Relaxed structures: Ti3Cd on amorphous ZrO2

The learned potential PET-MAD made the oxide and the electrode by melting and quenching. DFT then relaxed the atoms toward forces of 0.1 eV/Å.

A periodic stack of oxide and electrode (Cd16O84Ti49Zr42), relaxed in r2SCAN:
191
Lattice="10.5 0 0 0 10.5 0 0 0 24.9603" pbc="T T T"
Zr 4.632 0.943 0.022
Zr 1.937 8.324 0.199
Zr 9.468 0.598 0.3
Zr 1.958 3.032 0.298
Zr 7.222 3.216 0.611
Zr 9.521 5.988 0.618
O 3.032 4.685 0.689
O 0.639 9.834 0.917
O 3.244 9.709 1.001
O 0.691 7.008 1.127
O 0.555 4.413 1.216
O 5.827 9.947 1.179
O 0.456 1.846 1.298
O 5.966 7.378 1.266
O 3.11 1.729 1.396
O 3.286 7.136 1.352
O 5.715 4.674 1.641
O 5.753 2.05 1.683
O 8.469 4.576 1.733
O 8.37 1.879 1.788
O 8.495 9.875 1.801
O 8.713 7.126 2.107
Zr 1.826 0.409 2.304
Zr 1.995 5.642 2.307
Zr 4.511 8.599 2.328
Zr 6.942 0.523 2.657
Zr 10.003 3.12 2.753
Zr 6.949 6.243 2.772
Zr 5.203 3.43 3.331
O 3.21 4.336 3.279
Zr 9.134 8.729 3.405
O 2.932 9.619 3.532
O 1.234 2.055 3.72
O 0.461 4.686 3.717
O 5.487 9.819 3.73
O 5.145 7.129 3.765
O 0.303 10.035 3.821
O 3.884 1.896 3.954
O 2.366 6.897 3.998
O 6.484 1.957 4.103
O 6.796 4.68 4.066
O 7.66 7.538 4.263
O 9.191 2.256 4.423
O 7.974 10.171 4.42
O 10.406 7.568 4.505
Zr 2.649 3.22 5.017
Zr 1.629 8.624 5.068
Zr 4.076 0.254 5.179
Zr 0.141 1.079 5.34
O 4.581 4.337 5.331
Zr 3.767 6.285 5.399
Zr 6.211 8.479 5.356
Zr 0.015 5.785 5.456
O 2.064 0.121 5.747
Zr 7.48 1.314 5.778
O 3.908 8.55 5.764
O 1.985 5.045 6.096
Zr 6.745 4.691 6.199
O 5.922 10.459 6.229
O 8.796 4.967 6.273
O 5.909 6.605 6.262
O 3.783 2.003 6.439
O 1.172 2.545 6.393
O 9.198 1.23 6.825
O 6.492 2.791 6.793
Cd 9.387 8.226 7.45
Ti 2.37 1.105 7.55
Ti 1.361 3.974 7.782
Ti 1.495 6.638 7.756
Ti 3.637 8.54 7.772
Ti 4.875 2.367 8.039
Ti 6.507 7.157 8.094
Ti 5.975 9.879 8.123
Ti 9.228 5.509 8.2
Ti 9.062 0.27 8.436
Cd 4.032 5.649 8.44
Ti 1.145 9.477 8.981
Ti 3.685 0.351 9.639
Cd 6.292 4.673 9.645
Cd 0.774 1.787 9.689
Cd 8.643 2.956 9.68
Ti 3.021 3.499 9.925
Ti 0.38 4.658 10.215
Cd 7.746 8.663 10.173
Cd 6.775 0.886 10.304
Ti 10.328 7.48 10.257
Ti 4.769 8.094 10.288
Cd 2.566 6.327 10.736
Ti 8.437 5.981 11.202
Ti 9.81 10.444 11.222
Ti 4.743 2.46 11.464
Ti 1.72 8.948 11.643
Ti 2.232 1.343 12.083
Ti 4.47 10.207 12.148
Cd 7.274 3.554 12.223
Cd 10.238 2.845 12.35
Ti 5.025 5.399 12.333
Ti 0.406 5.978 12.59
Ti 2.587 3.949 12.705
Cd 6.575 8.199 12.662
Ti 9.579 8.299 12.912
Ti 3.493 7.616 13.116
Ti 7.17 0.758 13.271
Ti 3.998 1.807 14.026
Ti 10.03 0.235 14.123
Ti 2.381 10.061 14.152
Cd 8.315 6.037 14.368
Ti 8.567 2.908 14.561
Ti 5.263 9.904 14.713
Ti 1.336 2.04 14.762
Ti 3.269 5.652 14.768
Ti 1.12 7.534 14.763
Ti 5.745 3.884 14.924
Ti 5.661 6.849 14.907
Cd 0.301 4.664 15.222
Ti 7.919 9.307 15.223
Ti 6.713 1.517 16.202
Ti 3.477 8.113 16.157
Cd 3.106 3.495 16.322
Cd 0.777 9.706 16.623
Ti 3.575 0.688 16.666
Cd 9.621 1.505 16.667
Ti 9.653 7.324 16.741
Ti 7.638 4.31 16.835
Ti 1.733 6.04 17.176
Ti 7.112 7.357 17.162
Ti 4.828 5.841 17.286
Ti 5.855 9.771 17.395
O 5.297 1.194 17.838
Ti 8.49 9.653 17.931
Ti 5.278 3.166 18.058
O 3.187 7.131 18.093
O 0.075 6.532 18.291
O 2.765 0.509 18.538
O 8.481 4.172 18.713
Zr 1.866 2.319 18.818
O 1.789 4.569 18.868
O 6.137 6.931 18.88
O 4.742 4.807 19.114
Zr 3.036 9.06 19.119
O 10.398 2.704 19.189
O 5.037 9.489 19.235
Zr 8.373 2.106 19.261
Zr 10.315 4.82 19.517
Zr 6.858 5.151 19.586
O 3.53 2.532 19.948
O 6.424 2.755 19.862
Zr 3.18 5.817 19.897
Zr 10.106 7.958 19.859
O 8.623 9.42 19.911
Zr 6.687 8.576 20.031
O 1.204 9.254 20.03
Zr 5.054 0.957 20.172
O 8.717 6.284 20.521
O 1.089 6.495 20.689
O 3.821 7.579 20.77
O 8.879 1.4 21.203
O 3.401 10.176 21.197
O 6.525 10.418 21.174
O 1.345 1.745 21.365
O 0.088 4.239 21.375
O 2.859 4.752 21.572
O 6.244 5.391 21.573
Zr 1.233 10.272 21.845
O 4.898 2.037 21.939
O 10.101 8.904 21.922
Zr 3.008 2.786 22.076
O 7.355 8.125 22.144
Zr 8.448 10.064 22.101
O 8.173 3.84 22.155
Zr 9.856 2.689 22.529
Zr 6.167 3.497 22.534
Zr 1.218 5.616 22.531
Zr 7.947 6.123 22.607
Zr 3.872 8.511 22.581
O 10.292 0.645 23.287
O 1.303 3.591 23.414
O 2.184 9.392 23.381
O 4.431 4.2 23.472
O 9.915 5.752 23.52
O 2.46 6.955 23.558
O 5.17 7.249 23.71
O 5.038 9.822 23.695
O 3.068 1.749 23.889
O 7.98 10.094 24.113
O 6.185 2.111 24.176
O 6.839 4.809 24.19
O 8.951 2.553 24.408
O 8.074 7.126 24.467
Zr 6.599 8.58 24.572
Zr 4.757 5.577 24.877

A periodic stack of oxide and electrode (Cd16O84Ti49Zr42), relaxed in r2SCAN:
191
Lattice="10.5 0 0 0 10.5 0 0 0 25.7596" pbc="T T T"
Zr 6.247 8.397 0.033
Zr 7.845 1.516 0.235
Zr 3.722 10.381 0.373
O 6.742 10.304 0.735
Zr 3.72 3.178 0.766
O 7.157 3.393 0.871
O 5.554 6.461 0.91
O 0.326 4.956 1.116
Zr 9.847 6.577 1.056
O 4.509 8.725 1.171
O 9.625 2.38 1.293
O 7.87 8.032 1.271
O 1.816 2.488 1.369
O 1.995 10.18 1.41
O 4.401 1.386 1.75
O 1.913 7.341 1.696
O 10.115 10.173 1.904
O 3.699 4.735 2.075
O 8.348 5.428 2.231
Zr 3.85 6.994 2.213
O 7.625 1.28 2.474
Zr 8.133 9.674 2.474
Zr 0.644 1.679 2.752
Zr 8.045 3.361 2.793
O 9.902 7.566 2.942
Zr 1.197 8.76 2.992
Zr 5.542 1.043 3.492
O 3.25 8.529 3.538
O 6.405 9.722 3.611
O 6.076 3.051 3.65
O 9.753 2.77 3.81
O 2.003 2.837 4.011
O 4.789 6.148 4.04
O 1.201 0.17 4.06
Zr 3.345 4.444 4.059
Zr 8.582 6.398 4.099
O 2.085 5.842 4.33
O 8.911 9.696 4.469
O 3.883 0.642 4.735
O 7.94 4.457 4.658
O 7.272 7.488 5.128
O 1.138 8.367 5.132
O 10.016 5.881 5.34
O 6.502 1.17 5.423
Zr 3.288 9.223 5.43
O 4.148 3.304 5.584
Zr 9.925 3.745 5.685
Zr 7.189 9.754 5.685
Zr 2.513 1.87 5.751
Zr 6.375 3.271 5.784
Zr 5.405 6.868 5.838
Zr 0.045 10.099 5.874
O 5.238 8.956 5.956
O 0.318 1.744 6.074
Zr 1.374 6.475 6.163
O 3.366 7.229 6.223
O 1.306 4.329 6.476
O 8.274 2.972 6.729
O 6.013 5.117 6.706
O 2.14 10.442 6.676
O 8.695 10.489 6.928
Ti 9.72 1.622 7.81
Ti 0.828 3.932 8.337
Ti 8.577 4.05 8.406
Cd 3.545 2.877 8.486
Ti 1.561 10.323 8.607
Ti 5.604 5.094 8.68
Cd 3.504 7.251 8.745
Ti 9.106 9.665 8.696
Cd 6.307 2.226 9.043
Cd 6.129 8.933 9.198
Ti 0.585 7.69 9.306
Ti 7.924 6.756 9.552
Cd 4.292 0.509 10.275
Ti 9.726 2.507 10.348
Ti 9.918 5.245 10.436
Ti 2.085 5.297 10.399
Ti 1.825 2.239 10.654
Ti 7.172 4.442 10.767
Ti 7.62 0.551 10.897
Ti 0.172 10.206 10.885
Ti 4.542 3.829 11.005
Ti 2.685 8.619 11.01
Ti 5.573 6.571 11.176
Ti 8.433 8.614 11.408
Ti 0.423 7.234 11.918
Ti 5.617 9.27 12.237
Ti 2.576 0.199 12.648
Ti 8.025 6.366 12.646
Ti 5.508 1.731 12.737
Ti 0.2 4.317 12.719
Cd 3.166 6.25 12.745
Ti 8.08 2.897 12.789
Ti 0.249 1.56 12.882
Cd 2.831 3.161 13.215
Ti 10.356 9.353 13.45
Ti 5.707 4.577 13.522
Ti 7.728 0.112 13.599
Ti 5.595 7.309 14.061
Ti 8.516 4.774 14.684
Cd 0.133 6.675 14.716
Ti 2.472 8.67 14.657
Cd 4.929 10.242 14.877
Ti 9.602 1.904 14.961
Ti 6.818 2.456 15.12
Ti 8.111 8.05 15.149
Ti 1.916 1.096 15.351
Cd 3.276 5.736 15.43
Cd 4.143 3.001 15.738
Ti 0.079 9.614 15.949
Cd 0.94 3.986 16.046
Ti 6.362 5.711 16.24
Cd 7.858 0.244 16.581
Cd 4.319 7.895 16.899
Cd 8.544 3.554 17.059
Ti 1.366 7.321 17.144
Ti 8.907 6.484 17.453
Ti 2.27 9.905 17.588
Cd 5.05 0.473 17.676
Ti 10.441 1.27 17.71
Ti 6.904 8.283 17.863
Ti 5.836 3.324 18.089
Ti 2.581 2.412 18.207
Ti 3.103 5.082 18.189
Ti 9.591 9.104 18.395
O 4.151 3.481 18.939
O 1.779 6.55 18.892
Ti 5.866 5.984 18.988
O 9.379 2.49 19.087
O 9.321 5.792 19.302
O 1.729 4.007 19.425
O 7.772 9.243 19.427
Zr 7.898 0.846 19.64
O 6.809 2.611 19.599
O 2.25 9.707 19.629
O 10.171 0.273 19.771
Zr 3.34 7.816 19.754
O 4.174 5.854 19.95
Zr 8.255 4.063 20.043
O 10.152 8.095 20.179
Zr 0.546 2.451 20.318
Zr 3.874 0.253 20.45
O 2.66 1.929 20.446
Zr 8.149 7.43 20.374
Zr 0.598 6.111 20.526
O 6.956 5.661 20.613
Zr 3.445 3.929 20.881
O 10.194 4.293 21.154
Zr 0.658 9.626 21.191
O 4.48 8.904 21.373
O 1.849 7.788 21.452
O 7.66 0.216 21.674
O 2.098 5.223 21.684
O 8.502 2.697 21.842
O 5.248 4.077 21.906
O 6.881 7.904 21.971
O 4.862 1.023 22.233
O 0.421 1.3 22.175
O 2.45 10.191 22.178
O 9.187 6.454 22.288
Zr 6.032 5.999 22.523
Zr 6.09 9.765 22.634
O 9.878 9.365 22.824
O 3.136 3.139 22.886
Zr 9.134 4.349 23.043
O 4.171 6.481 23.042
Zr 8.964 1.04 23.065
Zr 3.096 8.356 23.184
Zr 2.341 1.311 23.393
Zr 5.372 2.739 23.464
O 7.05 4.481 23.6
Zr 2.404 5.258 23.711
Zr 8.814 7.786 23.824
O 0.48 4.549 23.86
O 6.892 1.498 24.092
O 7.445 9.23 24.137
O 1.965 7.101 24.198
O 6.666 6.88 24.346
O 4.79 9.24 24.284
O 9.166 2.809 24.445
O 2.303 9.811 24.633
O 1.026 1.467 24.838
O 3.926 1.589 24.877
O 9.221 0.34 25.074
O 5.067 4.014 25.115
O 8.789 5.873 25.132
O 2.422 4.073 25.328
O 10.161 8.16 25.402
Zr 0.416 3.372 25.671
Zr 6.792 5.183 25.679
Zr 0.469 10.027 25.67

A periodic stack of oxide and electrode (Cd16O84Ti49Zr42), relaxed in r2SCAN:
191
Lattice="10.5 0 0 0 10.5 0 0 0 26.0268" pbc="T T T"
Zr 1.634 5.543 0.038
O 4.733 10.148 0.009
Zr 8.305 9.332 0.082
Zr 7.899 2.571 0.206
O 0.737 0.634 0.325
Zr 3.906 8.349 0.262
Zr 2.073 2.159 0.521
O 6.079 1.609 0.753
O 6.417 4.244 0.815
O 8.582 0.703 0.917
O 4.888 6.595 0.972
O 6.656 8.888 1.21
O 0.086 6.14 1.42
O 7.848 6.531 1.408
O 2.432 7.06 1.365
O 1.792 4.026 1.467
Zr 4.959 3.263 1.73
O 3.688 1.311 1.799
O 9.413 8.953 1.854
Zr 5.58 0.023 2.103
Zr 9.028 4.989 2.134
Zr 10.121 0.506 2.222
O 8.621 2.98 2.208
O 4.014 9.052 2.334
O 1.246 1.828 2.617
Zr 0.69 7.679 2.602
O 1.214 9.665 2.69
O 3.834 4.662 2.833
Zr 7.614 7.932 2.938
Zr 3.948 6.683 2.963
O 6.004 2.256 3.202
Zr 2.772 0.339 3.393
O 5.912 6.875 3.354
Zr 1.882 3.723 3.534
O 7.034 9.82 3.471
O 10.451 4.376 3.85
O 7.725 4.89 3.811
O 9.501 7.209 3.772
O 9.382 1.215 4.032
O 2.042 6.924 3.975
O 3.258 2.369 4.132
Zr 7.825 2.809 4.24
O 4.676 0.153 4.27
O 4.297 6.178 5.125
O 1.778 0.193 5.193
Zr 6.292 5.779 5.163
O 7.297 7.735 5.2
Zr 4.916 2.062 5.317
O 6.921 1.342 5.434
O 5.999 3.765 5.369
O 1.933 4.446 5.633
Zr 6.55 9.841 5.55
Zr 10.278 0.451 5.713
Zr 9.339 7.801 5.802
Ti 10.425 4.671 5.883
Zr 2.573 6.625 6.117
O 8.611 9.793 6.077
O 8.837 3.536 6.175
O 0.452 6.621 6.35
O 3.04 8.464 6.415
O 3.379 2.052 6.719
O 5.038 10.496 6.833
Zr 2.939 10.421 6.861
Ti 2.019 3.272 7.233
O 6.467 5.79 7.318
Ti 9.849 2.399 7.568
Ti 8.166 4.776 7.754
Ti 8.346 9.78 8.084
Ti 7.184 7.449 8.284
Cd 6.78 2.239 8.366
Ti 10.197 6.612 8.366
Ti 5.76 10.1 8.57
Cd 0.62 10.207 8.557
Ti 5.73 5.196 9.137
Cd 2.608 5.429 9.194
Ti 10.391 4.107 9.31
Cd 4.048 2.82 9.738
Cd 4.666 7.709 9.711
Cd 3.289 0.079 9.945
Ti 8.803 1.052 9.945
Ti 1.05 1.904 10.292
Ti 8.315 6.115 10.318
Ti 9.62 8.662 10.276
Cd 1.891 8.066 10.375
Ti 7.77 3.589 10.576
Ti 7.079 9.217 10.852
Ti 6.224 1.25 11.224
Ti 0.26 5.953 11.35
Ti 2.181 3.802 11.823
Ti 5.312 4.15 11.983
Ti 3.521 6.205 12.201
Ti 6.206 6.79 12.207
Ti 4.121 9.084 12.197
Ti 9.906 3.21 12.323
Ti 1.192 10.38 12.271
Ti 8.738 0.528 12.497
Ti 3.679 1.469 12.538
Ti 9.245 8.114 12.618
Ti 8.398 5.333 13.174
Ti 7.044 2.795 13.506
Ti 1.654 7.818 13.47
Ti 6.222 10.248 13.527
Ti 0.815 5.093 13.869
Ti 1.343 2.091 13.994
Ti 3.49 4.016 14.123
Ti 4.609 7.672 14.413
Ti 7.425 7.986 14.546
Ti 2.927 10.065 14.465
Ti 6.016 5.24 14.636
Ti 9.855 9.829 14.597
Ti 9.895 7.123 15.049
Ti 5.029 1.803 15.114
Ti 9.294 3.613 15.102
Ti 7.784 1.074 15.335
Ti 2.726 6.537 15.942
Cd 5.673 9.667 16.285
Cd 1.455 3.862 16.432
Cd 10.376 1.308 16.607
Cd 8.038 5.921 16.679
Cd 0.978 8.933 16.691
Cd 4.307 4.077 16.798
Cd 2.846 1.232 16.924
Ti 7.096 3.283 16.868
Ti 8.469 9.281 17.044
Ti 5.329 6.665 17.13
Cd 0.214 6.181 17.604
Cd 3.477 8.967 17.842
O 7.459 2.55 18.687
O 7.968 10.157 18.748
Zr 6.216 0.835 18.757
Ti 2.987 6.282 18.799
O 5.028 6.373 19.149
Zr 5.133 4.204 19.648
O 3.086 4.498 19.644
O 4.922 2.18 19.899
O 0.334 2.732 20.023
O 7.45 7.81 19.985
O 1.523 6.574 20.111
Zr 8.761 3.061 20.295
Zr 5.317 8.078 20.319
O 0.33 9.718 20.294
O 5.453 10.109 20.309
O 9.686 4.974 20.407
Zr 8.797 9.445 20.522
O 7.108 4.434 20.646
Zr 1.331 4.51 20.762
O 9.056 1.083 20.965
Zr 8.195 6.226 21.09
Zr 1.786 8.394 21.099
Zr 0.873 1.085 21.188
O 2.639 10.343 21.283
O 9.589 7.678 21.508
Zr 4.336 1.088 21.599
O 2.525 2.346 21.646
O 4.953 4.817 21.698
O 3.728 7.72 21.7
O 6.561 1.704 21.923
O 6.201 7.349 22.152
O 2.542 5.165 22.312
O 7.939 9.628 22.354
O 8.49 3.228 22.464
O 0.615 3.651 22.612
Zr 6.333 3.649 22.717
O 0.119 0.647 22.979
O 8.695 5.764 23.047
O 1.083 8.454 22.976
Zr 8.262 1.163 23.079
Zr 4.285 6.21 23.052
O 4.473 2.613 23.189
O 4.944 10.416 23.256
Zr 2.527 3.481 23.516
Zr 9.813 7.508 23.61
Zr 6.323 8.898 23.552
Zr 9.741 4.124 24.041
O 5.956 5.178 24.105
O 6.724 2.488 24.444
Zr 1.199 10.18 24.523
O 2.608 1.271 24.609
O 0.266 6.037 24.588
O 5.029 7.633 24.613
O 7.293 10.443 24.649
O 9.224 2.193 24.683
O 3.144 5.429 24.697
O 7.713 7.724 24.773
Zr 4.97 1.347 24.927
O 9.955 9.079 24.934
O 1.19 3.588 25.128
O 2.311 8.74 25.273
O 3.952 2.959 25.924
Zr 6.455 6.149 25.861
O 8.883 4.419 25.989

A periodic stack of oxide and electrode (Cd16O84Ti49Zr42), relaxed in r2SCAN:
191
Lattice="10.5 0 0 0 10.5 0 0 0 25.7561" pbc="T T T"
Zr 9.197 9.321 0.361
O 3.098 0.757 0.493
Zr 10.37 4.249 0.495
Zr 7.339 5.984 0.472
Zr 4.073 7.566 0.459
O 9.005 2.597 0.623
O 5.273 9.256 0.604
O 1.616 3.041 0.676
Zr 6.894 2.61 1.006
O 2.411 8.584 1.034
O 0.5 0.257 1.121
O 7.753 8.031 1.222
O 5.554 6.553 1.407
O 10.248 8.1 1.569
O 5.819 1.038 1.69
O 1.268 5.318 1.718
O 8.961 5.64 1.8
O 8.401 10.444 1.826
O 3.731 4.061 1.904
O 6.724 4.486 1.913
Zr 2.499 10.293 2.211
Zr 6.432 9.657 2.322
Zr 9.869 1.457 2.401
Zr 1.376 7.228 2.397
O 10.253 3.495 2.625
O 3.447 6.988 2.755
Zr 1.939 3.657 2.924
O 7.912 2.312 2.955
O 1.673 1.523 3.144
Zr 4.874 5.34 3.053
Zr 8.782 7.493 3.123
Zr 8.318 4.352 3.313
O 4.264 9.831 3.327
O 6.93 8.265 3.67
O 1.763 8.976 3.689
O 0.151 6.798 3.918
O 5.925 4.041 4.216
O 6.682 0.228 4.254
O 9.861 1.2 4.392
O 3.22 4.545 4.357
O 8.115 5.994 4.373
Zr 3.624 8.123 4.635
O 9.242 8.82 4.64
O 1.05 3.449 4.945
O 4.822 6.45 4.905
Zr 7.896 1.753 4.997
Zr 4.784 0.477 5.27
O 3.417 2.001 5.285
O 8.53 3.639 5.3
Zr 1.273 1.445 5.371
O 2.161 7.08 5.629
Zr 0.281 8.094 5.748
O 5.339 8.763 5.746
Zr 7.429 9.168 5.686
Zr 4.674 3.68 5.766
O 6.033 2.074 6.041
Zr 1.662 5.085 6.035
O 3.189 9.847 6.115
O 0.541 10.172 6.337
Zr 8.21 5.247 6.535
O 10.271 6.075 6.482
O 8.233 0.525 6.553
Ti 5.636 6.899 6.646
O 7.548 7.218 6.617
O 6.07 4.953 6.874
O 3.394 4.529 7.221
Ti 4.926 9.472 7.63
Ti 6.63 1.062 7.726
Ti 1.981 9.97 7.733
Ti 9.572 10.245 7.858
Cd 0.038 2.749 8.088
Cd 2.841 7.221 8.397
Ti 7.809 8.171 8.37
Ti 10.488 5.762 8.45
Ti 5.152 4.928 8.716
Ti 2.377 4.253 8.941
Cd 3.57 1.401 9.124
Cd 7.846 4.57 9.469
Ti 5.432 7.6 9.516
Ti 0.494 8.499 9.514
Ti 0.738 0.667 10.013
Ti 6.089 10.312 10.004
Ti 8.353 1.709 10.092
Ti 5.801 2.573 10.285
Ti 3.101 9.27 10.479
Ti 8.847 7.028 10.583
Ti 1.276 6.23 10.705
Cd 10.206 3.842 10.763
Ti 8.81 9.757 10.772
Ti 3.87 6.347 10.934
Ti 1.903 2.572 11.543
Ti 6.335 5.906 11.778
Ti 4.254 3.819 11.942
Ti 4.131 0.965 12.114
Ti 6.939 0.897 12.315
Ti 7.685 3.537 12.337
Ti 0.128 8.331 12.3
Ti 5.311 8.784 12.277
Ti 9.711 1.278 12.489
Ti 9.564 5.841 12.667
Ti 1.624 0.086 12.834
Ti 1.883 5.203 13.139
Ti 2.778 7.843 13.072
Ti 7.875 8.174 13.107
Ti 10.28 3.68 13.764
Ti 2.784 2.638 14.01
Ti 4.588 5.263 13.973
Ti 5.524 2.503 14.104
Ti 3.943 10.163 14.509
Cd 7.506 5.476 14.597
Ti 9.586 9.584 14.613
Ti 6.538 10.061 14.739
Ti 5.22 7.734 14.76
Cd 8.209 1.99 14.86
Ti 0.125 6.861 15.057
Cd 0.446 1.365 15.446
Ti 1.724 9.075 15.354
Ti 3.06 6.536 15.665
Cd 1.185 4.198 16.12
Cd 7.765 7.932 16.179
Cd 4.027 3.794 16.476
Cd 6.886 3.797 16.744
Cd 5.518 1.218 16.803
Cd 2.708 1.061 17.028
Cd 8.227 0.178 17.133
Cd 9.194 5.74 17.131
Ti 0.022 8.805 17.339
Ti 5.304 6.261 17.414
Ti 3.964 8.653 17.385
Ti 1.656 6.677 17.742
O 1.623 4.959 19.041
O 2.743 7.793 18.986
O 0.371 9.838 18.952
O 4.833 9.481 19.075
O 8.564 5.491 19.333
O 4.953 5.751 19.338
Zr 3.482 4.293 19.47
O 6.579 7.671 19.579
O 8.281 0.425 19.736
Zr 3.944 0.844 19.786
O 9.309 2.841 19.995
Zr 10.314 4.858 19.988
Zr 4.442 7.655 20.141
Zr 6.738 9.656 20.128
Zr 10.271 0.846 20.298
Zr 1.14 8.314 20.272
O 5.886 1.074 20.497
Zr 7.045 5.908 20.494
O 3.414 2.628 20.614
O 2.734 10.148 20.8
Zr 7.545 2.309 20.891
O 6.428 4.033 20.868
O 0.098 6.72 21.018
O 1.049 1.859 21.401
O 3.01 4.991 21.398
O 0.079 9.652 21.438
O 5.171 9.056 21.554
O 2.786 7.709 21.747
O 0.123 4.282 21.871
O 7.659 8.856 21.858
O 5.507 6.529 22.055
O 8.826 1.044 22.228
Zr 1.948 3.362 22.279
O 8.149 5.776 22.279
Zr 3.331 9.529 22.686
O 7.476 3.013 22.844
Zr 9.283 9.508 22.941
Zr 10.183 6.001 23.09
Zr 3.416 6.132 23.134
Zr 6.502 4.782 23.285
Zr 6.219 8.371 23.337
O 4.534 4.474 23.644
O 1.617 5.299 23.621
O 10.253 7.923 23.667
O 5.059 10.245 23.704
O 1.986 10.347 23.832
O 2.662 2.539 24.032
O 4.084 7.948 24.045
Zr 8.677 2.042 24.13
O 0.034 2.861 24.393
O 6.501 6.632 24.478
O 7.826 9.063 24.465
O 9.822 0.258 24.593
O 9.483 5.535 24.984
Zr 1.302 1.235 25.068
O 7.083 1.276 25.137
O 7.194 4.183 25.149
O 3.375 5.875 25.417
Zr 5.021 0.659 25.484
Zr 3.426 3.842 25.528
O 5.03 2.726 25.708
